Relaxed structures: Fm-3m Na2Se(111) on F-43m CdS(111)B

3 cells of Na2Se(111) on 4 of CdS(111)B, with [11-2] along [10-1]; the film is strained by +0.5% and +0.5% in the plane and −0.2% along its normal. The learned potential PET-MAD placed the film on the substrate, for up to three pairs of terminations. DFT then relaxed up to 6 Å on each side of the interface, with the rest of the substrate held and the rest of the film rigid, and the same atoms of each slab alone.

The interface (28 Cd, 30 Na, 28 S and 15 Se atoms), relaxed in r2SCAN+rVV10:
101
Lattice="8.2902 0 0 4.1451 7.1795 0 0 0 53.76" pbc="T T F"
Cd 8.303 2.574 6.602
Cd 6.391 5.914 6.601
Cd 10.241 5.922 6.604
S 0.025 0.014 6.731
S 4.167 0.237 6.699
S 2.272 3.5 6.692
S 6.047 3.499 6.687
Cd 4.156 0.038 9.227
Cd 2.108 3.583 9.22
Cd 6.196 3.582 9.217
Cd 0.013 0.009 9.302
S 2.083 1.206 10.118
S 6.23 1.205 10.117
S 4.154 4.795 10.117
S 8.297 4.792 10.075
Cd 2.072 1.197 12.636
Cd 6.218 1.197 12.636
Cd 4.145 4.786 12.636
Cd 8.29 4.786 12.636
S 4.145 2.393 13.482
S 8.29 2.393 13.482
S 6.218 5.983 13.482
S 10.363 5.983 13.482
Cd 4.145 2.393 16.02
Cd 8.29 2.393 16.02
Cd 6.218 5.983 16.02
Cd 10.363 5.983 16.02
S 0 0 16.866
S 4.145 0 16.866
S 2.073 3.59 16.866
S 6.218 3.59 16.866
Cd 0 0 19.405
Cd 4.145 0 19.405
Cd 2.073 3.59 19.405
Cd 6.218 3.59 19.405
S 2.072 1.197 20.251
S 6.218 1.197 20.251
S 4.145 4.786 20.251
S 8.29 4.786 20.251
Cd 2.072 1.197 22.789
Cd 6.218 1.197 22.789
Cd 4.145 4.786 22.789
Cd 8.29 4.786 22.789
S 8.279 2.403 23.593
S 6.215 5.973 23.635
S 10.363 5.977 23.575
S 4.149 2.392 23.657
Cd 8.289 2.414 26.108
Cd 10.453 5.904 26.082
Cd 4.158 2.368 26.205
Cd 6.174 5.956 26.173
S 8.287 0.05 26.993
S 8.323 7.11 27.028
S 2.077 3.537 27.078
S 6.192 3.581 27.242
Na 8.478 4.834 28.494
Na 6.299 0.75 28.779
Na 1.887 1.184 28.989
Cd 5.545 3.901 29.968
Se 4.309 1.645 30.733
Se 4.392 6.173 30.702
Se 8.092 3.699 30.907
Na 2.644 3.941 31.559
Na 7.123 6.334 31.723
Na 7.033 1.262 31.832
Na 4.229 1.535 33.681
Na 4.285 6.155 33.665
Na 8.328 3.832 33.76
Se 6.988 1.45 34.655
Se 2.843 3.843 34.655
Se 6.988 6.236 34.655
Na 1.462 1.45 35.625
Na 5.607 3.843 35.625
Na 9.752 6.236 35.625
Na 6.988 1.45 37.564
Na 2.843 3.843 37.564
Na 6.988 6.236 37.564
Se 1.462 1.45 38.534
Se 5.607 3.843 38.534
Se 9.752 6.236 38.534
Na 4.225 1.45 39.504
Na 8.37 3.843 39.504
Na 4.225 6.236 39.504
Na 1.462 1.45 41.444
Na 5.607 3.843 41.444
Na 9.752 6.236 41.444
Se 4.225 1.45 42.414
Se 8.37 3.843 42.414
Se 4.225 6.236 42.414
Na 6.982 1.447 43.383
Na 2.837 3.84 43.383
Na 6.982 6.233 43.383
Na 4.233 1.455 45.309
Na 8.378 3.848 45.309
Na 4.233 6.241 45.309
Se 6.994 1.45 46.326
Se 2.849 3.844 46.326
Se 6.994 6.237 46.326
Na 1.465 1.45 47.186
Na 5.61 3.844 47.186
Na 9.755 6.237 47.186

The strained slab of Fm-3m Na2Se(111) alone (30 Na and 15 Se atoms), relaxed in r2SCAN+rVV10:
45
Lattice="8.2902 0 0 4.1451 7.1795 0 0 0 30.72" pbc="T T F"
Na 1.455 1.442 6.714
Na 5.603 3.832 6.716
Na 9.747 6.23 6.718
Se 4.221 1.44 7.57
Se 8.367 3.833 7.568
Se 4.221 6.227 7.566
Na 6.986 1.441 8.576
Na 2.844 3.835 8.579
Na 6.985 6.227 8.578
Na 4.216 1.448 10.502
Na 8.361 3.841 10.506
Na 4.217 6.24 10.502
Se 6.981 1.45 11.475
Se 2.836 3.843 11.475
Se 6.981 6.236 11.475
Na 1.454 1.45 12.444
Na 5.599 3.843 12.444
Na 9.744 6.236 12.444
Na 6.981 1.45 14.384
Na 2.836 3.843 14.384
Na 6.981 6.236 14.384
Se 1.454 1.45 15.354
Se 5.599 3.843 15.354
Se 9.744 6.236 15.354
Na 4.218 1.45 16.324
Na 8.363 3.843 16.324
Na 4.218 6.236 16.324
Na 1.454 1.45 18.264
Na 5.599 3.843 18.264
Na 9.744 6.236 18.264
Se 4.218 1.45 19.233
Se 8.363 3.843 19.233
Se 4.218 6.236 19.233
Na 6.975 1.446 20.203
Na 2.83 3.84 20.203
Na 6.975 6.233 20.203
Na 4.226 1.454 22.129
Na 8.371 3.848 22.129
Na 4.226 6.241 22.129
Se 6.986 1.45 23.146
Se 2.841 3.843 23.146
Se 6.986 6.237 23.146
Na 1.457 1.45 24.006
Na 5.602 3.843 24.006
Na 9.747 6.236 24.006

The interface (28 Cd, 30 Na, 28 S and 15 Se atoms), relaxed in r2SCAN+rVV10:
101
Lattice="8.2902 0 0 4.1451 7.1795 0 0 0 56" pbc="T T F"
S 10.378 5.998 6.618
Cd 10.381 3.837 8.113
Cd 8.52 7.063 8.095
Cd 12.243 7.073 8.079
S 2.08 1.205 8.703
Cd 6.222 3.586 9.101
S 6.234 1.19 9.275
S 4.164 4.809 9.299
S 8.297 4.798 9.273
Cd 2.069 1.193 11.388
Cd 6.217 1.194 11.787
Cd 4.143 4.784 11.805
Cd 8.292 4.792 11.789
S 4.145 2.393 12.536
S 8.29 2.393 12.536
S 6.218 5.983 12.536
S 10.363 5.983 12.536
Cd 4.145 2.393 15.074
Cd 8.29 2.393 15.074
Cd 6.218 5.983 15.074
Cd 10.363 5.983 15.074
S 0 0 15.92
S 4.145 0 15.92
S 2.073 3.59 15.92
S 6.218 3.59 15.92
Cd 0 0 18.458
Cd 4.145 0 18.458
Cd 2.073 3.59 18.458
Cd 6.218 3.59 18.458
S 2.072 1.197 19.304
S 6.218 1.197 19.304
S 4.145 4.786 19.304
S 8.29 4.786 19.304
Cd 2.072 1.197 21.843
Cd 6.218 1.197 21.843
Cd 4.145 4.786 21.843
Cd 8.29 4.786 21.843
S 4.145 2.393 22.689
S 8.29 2.393 22.689
S 6.218 5.983 22.689
S 10.363 5.983 22.689
Cd 4.14 2.401 25.223
Cd 8.263 2.378 25.224
Cd 6.226 5.956 25.224
Cd 10.356 5.974 25.214
S 6.207 3.576 26.022
S 4.127 0.009 26.08
S 10.339 3.561 26.079
S 4.161 7.165 26.08
Cd 6.196 3.566 28.573
Cd 10.321 4 28.573
Cd 12.064 6.923 28.569
Cd 8.656 6.967 28.573
S 6.233 1.244 29.531
S 4.173 4.704 29.532
S 8.192 4.755 29.524
Na 7.496 1.167 32.076
Na 3.485 3.624 32.074
Na 7.617 5.87 32.075
Se 2.054 1.161 32.718
Se 6.199 3.553 33.009
Se 10.344 5.946 33.008
Na 4.807 1.155 33.907
Na 8.973 3.544 33.907
Na 4.821 5.958 33.906
Na 2.054 1.162 35.823
Na 6.198 3.555 35.88
Na 10.344 5.948 35.877
Se 4.817 1.161 36.832
Se 8.963 3.554 36.832
Se 4.817 5.948 36.832
Na 7.581 1.161 37.801
Na 3.436 3.554 37.801
Na 7.581 5.948 37.801
Na 4.817 1.161 39.741
Na 8.963 3.554 39.741
Na 4.817 5.948 39.741
Se 7.581 1.161 40.711
Se 3.436 3.554 40.711
Se 7.581 5.948 40.711
Na 2.054 1.161 41.681
Na 6.199 3.554 41.681
Na 10.344 5.948 41.681
Na 7.581 1.161 43.621
Na 3.436 3.554 43.621
Na 7.581 5.948 43.621
Se 2.054 1.161 44.59
Se 6.199 3.554 44.59
Se 10.344 5.948 44.59
Na 4.811 1.158 45.56
Na 8.956 3.551 45.56
Na 4.811 5.944 45.56
Na 2.062 1.166 47.486
Na 6.207 3.559 47.486
Na 10.352 5.952 47.486
Se 4.823 1.162 48.503
Se 8.968 3.555 48.503
Se 4.823 5.948 48.503
Na 7.584 1.162 49.363
Na 3.439 3.555 49.363
Na 7.584 5.948 49.363
